Relaxed structures from a DFT study of the aqueous equilibrium [MoCl(OH)3(H2O)2] + Cl⁻ + H⁺ ⇌ [MoOCl2(H2O)3] + H2O

They can include metastable forms and fragments. Learned potentials proposed many of the starting structures.

A dissolved species (2 Cl, 6 H, 1 Mo and 4 O atoms, triplet), relaxed in B3LYP-D4 in a continuum of water:
13
pbc="F F F"
Mo -0.314 0.48 -0.176
Cl -1.69 0.741 1.804
Cl 1.191 -0.021 -2.013
O -1.831 0.52 -1.315
O -0.599 -1.7 0.07
O 1.354 -0.02 1.193
O 0.228 2.297 -0.116
H -0.835 -2.044 0.949
H 0.872 2.584 -0.787
H -1.666 0.394 -2.266
H 1.145 -0.34 2.088
H 2.075 -0.582 0.862
H 0.069 -2.308 -0.292

A dissolved species (2 Cl, 4 H, 1 Mo and 3 O atoms, triplet), relaxed in B3LYP-D4 in a continuum of water:
10
pbc="F F F"
Mo -0.484 0.267 0.553
Cl 0.715 -0.061 2.524
Cl -2.313 1.358 1.62
O -1.591 -1.098 -0.137
O 1.172 -0.786 -0.461
O -0.124 1.764 -0.542
H -1.16 -1.795 -0.665
H 0.615 1.668 -1.171
H 2.074 -0.463 -0.289
H 1.095 -0.854 -1.429

A dissolved species (2 Cl, 6 H, 1 Mo and 4 O atoms, triplet), relaxed in B3LYP-D4 in a continuum of water:
13
pbc="F F F"
Mo -0.111 0.521 0.419
Cl 1.2 2.244 1.445
Cl -0.86 1.87 -1.446
O -1.554 0.874 1.597
O -1.281 -1.128 -0.457
O 1.558 0.182 -1.115
O 0.868 -0.886 1.275
H -2.349 0.327 1.464
H -1.591 -1.029 -1.374
H -0.863 -2.006 -0.406
H 1.942 -0.711 -1.099
H 1.358 0.378 -2.045
H 1.684 -0.637 1.743

A dissolved species (2 Cl, 6 H, 1 Mo and 4 O atoms, singlet), relaxed in B3LYP-D4 in a continuum of water:
13
pbc="F F F"
Mo -0.499 -0.58 0.323
Cl 1.609 -1.808 0.048
Cl -2.016 1.339 0.116
O -1.47 -1.709 1.091
O 0.339 0.335 2.053
O -0.957 -1.052 -1.698
O 0.893 1.048 -0.772
H 1.267 0.19 2.306
H 1.852 0.965 -0.651
H 0.681 1.983 -0.614
H -0.314 -1.498 -2.275
H -1.482 -0.449 -2.252
H 0.096 1.236 2.326

A dissolved species (2 Cl, 4 H, 1 Mo and 3 O atoms, singlet), relaxed in B3LYP-D4 in a continuum of water:
10
pbc="F F F"
Mo -0.182 -0.003 0.38
Cl -1.297 1.496 -1.146
Cl 1.721 -1.475 0.226
O -0.899 -0.021 1.887
O 1.255 1.528 0.552
O -1.203 -1.527 -0.653
H 2.204 1.362 0.687
H 1.148 2.42 0.178
H -0.837 -2.415 -0.807
H -1.909 -1.366 -1.303

A dissolved species (2 Cl, 6 H, 1 Mo and 4 O atoms, singlet), relaxed in B3LYP-D4 in a continuum of water:
13
pbc="F F F"
Mo 0.682 -0.783 -0.043
Cl 2.794 0.415 0.171
Cl 1.087 -1.315 -2.388
O 1.006 -2.249 0.703
O -1.385 -1.089 -0.54
O -0.007 1.356 -0.868
O 0.106 0.25 1.781
H -2.099 -0.603 -0.096
H -1.645 -1.207 -1.471
H -0.931 1.599 -0.691
H 0.523 2.114 -0.571
H 0.679 0.964 2.111
H -0.812 0.546 1.904

A dissolved species with 12 outer waters (2 Cl, 30 H, 1 Mo and 16 O atoms, singlet), relaxed in B3LYP-D4 in a continuum of water:
49
pbc="F F F"
Mo -0.594 0.884 -2.129
Cl 1.733 0.09 -2.607
Cl -2.826 1.51 -1.159
O -0.878 1.489 -3.67
O -1.339 -1.084 -2.373
O -0.138 0.002 0.005
O 0.213 2.583 -1.172
H -0.769 -1.897 -2.414
H -2.165 -1.343 -1.873
H -0.187 -0.989 0.08
H -0.724 0.331 0.735
H 1.126 2.639 -0.785
H -0.378 3.174 -0.615
O 1.71 3.477 2.783
H 2.217 2.904 3.378
H 2.047 3.27 1.88
O 2.521 2.796 0.221
H 2.734 1.841 0.364
H 3.318 3.195 -0.159
O -0.031 -3.426 -2.247
H 0.962 -3.4 -2.252
H -0.302 -4.187 -2.782
O 2.613 -2.975 -1.992
H 2.466 -2.037 -2.226
H 2.693 -2.965 -1.011
O -2.514 -2.056 1.597
H -2.868 -2.705 2.223
H -1.637 -2.402 1.3
O -3.55 -1.613 -0.95
H -3.784 -0.667 -0.909
H -3.262 -1.827 -0.031
O -1.019 3.131 2.77
H -1.256 2.194 2.621
H -0.033 3.163 2.815
O -0.161 -2.678 0.408
H 0.777 -2.801 0.681
H -0.228 -3.091 -0.481
O -1.435 4.092 0.256
H -1.318 3.784 1.195
H -2.244 3.644 -0.047
O 2.588 0.064 0.476
H 1.601 0.098 0.479
H 2.772 -0.028 -0.479
O -2.017 0.64 1.862
H -2.273 -0.31 1.94
H -2.589 0.991 1.155
O 2.572 -2.694 0.805
H 2.715 -1.719 0.852
H 3.141 -3.088 1.483

A dissolved species with 12 outer waters (2 Cl, 30 H, 1 Mo and 16 O atoms, singlet), relaxed in B3LYP-D4 in a continuum of water:
49
pbc="F F F"
Mo -0.429 -0.157 0.68
Cl 0.998 -1.852 -0.393
Cl -1.523 1.306 2.398
O -1.293 0.508 -0.617
O -1.723 -1.753 1.149
O 0.684 -0.968 2.548
O 1.237 1.125 0.677
H -2.386 -1.717 1.877
H -1.928 -2.465 0.475
H 1.29 -1.703 2.37
H 0.195 -1.204 3.388
H 1.994 1.04 0.025
H 1.554 1.599 1.496
O 2.198 2.221 2.921
H 2.207 3.19 2.943
H 1.647 1.953 3.691
O 3.589 -0.644 -3.121
H 2.72 -1.033 -3.393
H 3.921 -0.188 -3.909
O 1.162 -1.832 -3.6
H 0.44 -1.274 -3.973
H 0.955 -1.888 -2.647
O -0.61 -1.449 4.831
H -1.545 -1.415 4.537
H -0.421 -0.565 5.197
O 1.824 3.174 -2.589
H 0.92 2.79 -2.686
H 1.697 3.992 -2.085
O 3.144 1.235 -1.132
H 2.731 1.967 -1.65
H 3.297 0.524 -1.8
O -2.667 -1.253 -2.433
H -2.338 -0.607 -1.777
H -2.14 -1.043 -3.235
O -0.958 -0.283 -4.442
H -1.173 -0.108 -5.37
H -0.85 0.601 -4.012
O -3.071 -1.223 3.445
H -4.004 -1.334 3.686
H -2.947 -0.266 3.278
O 0.4 1.334 4.91
H 0.172 2.014 5.563
H -0.292 1.404 4.218
O -0.657 1.976 -2.893
H -1.346 2.64 -3.049
H -0.91 1.536 -2.051
O -2.163 -3.422 -0.853
H -1.282 -3.769 -1.062
H -2.322 -2.714 -1.53

A dissolved species with 12 outer waters (2 Cl, 30 H, 1 Mo and 16 O atoms, triplet), relaxed in B3LYP-D4 in a continuum of water:
49
pbc="F F F"
Mo -0.143 -1.213 1.504
Cl 2.151 -0.37 1.793
Cl -2.478 -1.959 1.154
O 0.476 -2.739 0.544
O -0.843 0.765 2.077
O -0.213 -1.793 3.306
O -0.307 -0.22 -0.406
H -0.94 0.527 -0.544
H 0.388 -0.13 -1.11
H -0.385 1.547 1.644
H 1.434 -2.77 0.275
H 0.584 -1.71 3.889
H -1.811 0.934 1.945
O -3.447 1.064 1.359
H -4.163 1.415 1.911
H -3.609 0.104 1.283
O 2.375 1.846 -0.599
H 2.51 1.163 0.085
H 2.021 1.339 -1.363
O 1.209 0.223 -2.563
H 1.47 -0.691 -2.836
H 0.359 0.42 -3.016
O -1.46 0.726 -3.236
H -1.686 1.299 -2.468
H -1.856 1.151 -4.012
O 0.683 5.227 1.988
H 0.126 5.949 1.656
H 0.496 5.195 2.94
O 3.003 -2.801 -0.486
H 3.4 -1.964 -0.199
H 2.714 -2.644 -1.416
O 1.822 -2.404 -2.953
H 2.106 -2.823 -3.78
H 0.956 -2.834 -2.701
O -1.903 1.964 -0.809
H -1.227 2.475 -0.304
H -2.602 1.754 -0.155
O -2.581 -1.663 -2.225
H -2.218 -0.828 -2.596
H -2.608 -1.523 -1.261
O 0.174 2.824 0.742
H 0.986 2.572 0.238
H 0.359 3.687 1.183
O -0.455 -3.445 -1.969
H -0.217 -3.254 -1.032
H -1.212 -2.839 -2.15
O 2.06 -1.558 4.86
H 2.561 -1.04 4.206
H 1.94 -0.954 5.61

A dissolved species with 12 outer waters (2 Cl, 30 H, 1 Mo and 16 O atoms, triplet), relaxed in B3LYP-D4 in a continuum of water:
49
pbc="F F F"
Mo 0.53 -1.56 -1.303
Cl 2.75 -0.823 -0.566
Cl -1.671 -2.25 -2.032
O 1.327 -2.476 -2.775
O -0.327 -0.145 0.108
O 0.506 -2.897 0.077
O 0.292 0.19 -2.559
H -0.605 0.635 -2.508
H 0.966 0.936 -2.475
H 0.101 0.772 0.155
H 0.709 -2.935 -3.37
H 1.291 -2.936 0.65
H -1.316 0.017 0.06
O -3.918 -2.04 0.885
H -3.098 -2.474 1.242
H -4.509 -1.951 1.648
O 2.44 -0.188 2.613
H 2.564 -0.388 1.663
H 1.512 -0.469 2.797
O 0.71 2.25 0.203
H -0.031 2.877 0.019
H 1.118 2.476 1.076
O -2.04 1.447 -2.288
H -2.632 1.477 -3.056
H -2.528 0.965 -1.579
O -1.351 3.713 -0.81
H -2.112 3.949 -0.259
H -1.669 2.98 -1.386
O 4.196 -1.729 4.11
H 3.586 -1.165 3.58
H 4.893 -1.125 4.407
O -1.612 -3.132 1.848
H -0.941 -3.168 1.129
H -1.262 -2.412 2.413
O 1.945 2.201 -2.206
H 1.643 2.98 -2.696
H 1.621 2.334 -1.279
O -2.939 0.301 0.015
H -3.366 -0.548 0.321
H -3.202 0.978 0.658
O -0.24 -0.845 2.816
H -0.318 -0.575 1.872
H -0.73 -0.172 3.313
O 0.477 -0.46 -5.324
H 1.01 -1.267 -5.379
H 0.419 -0.277 -4.363
O 2.05 2.551 2.552
H 2.233 1.585 2.653
H 1.529 2.792 3.333
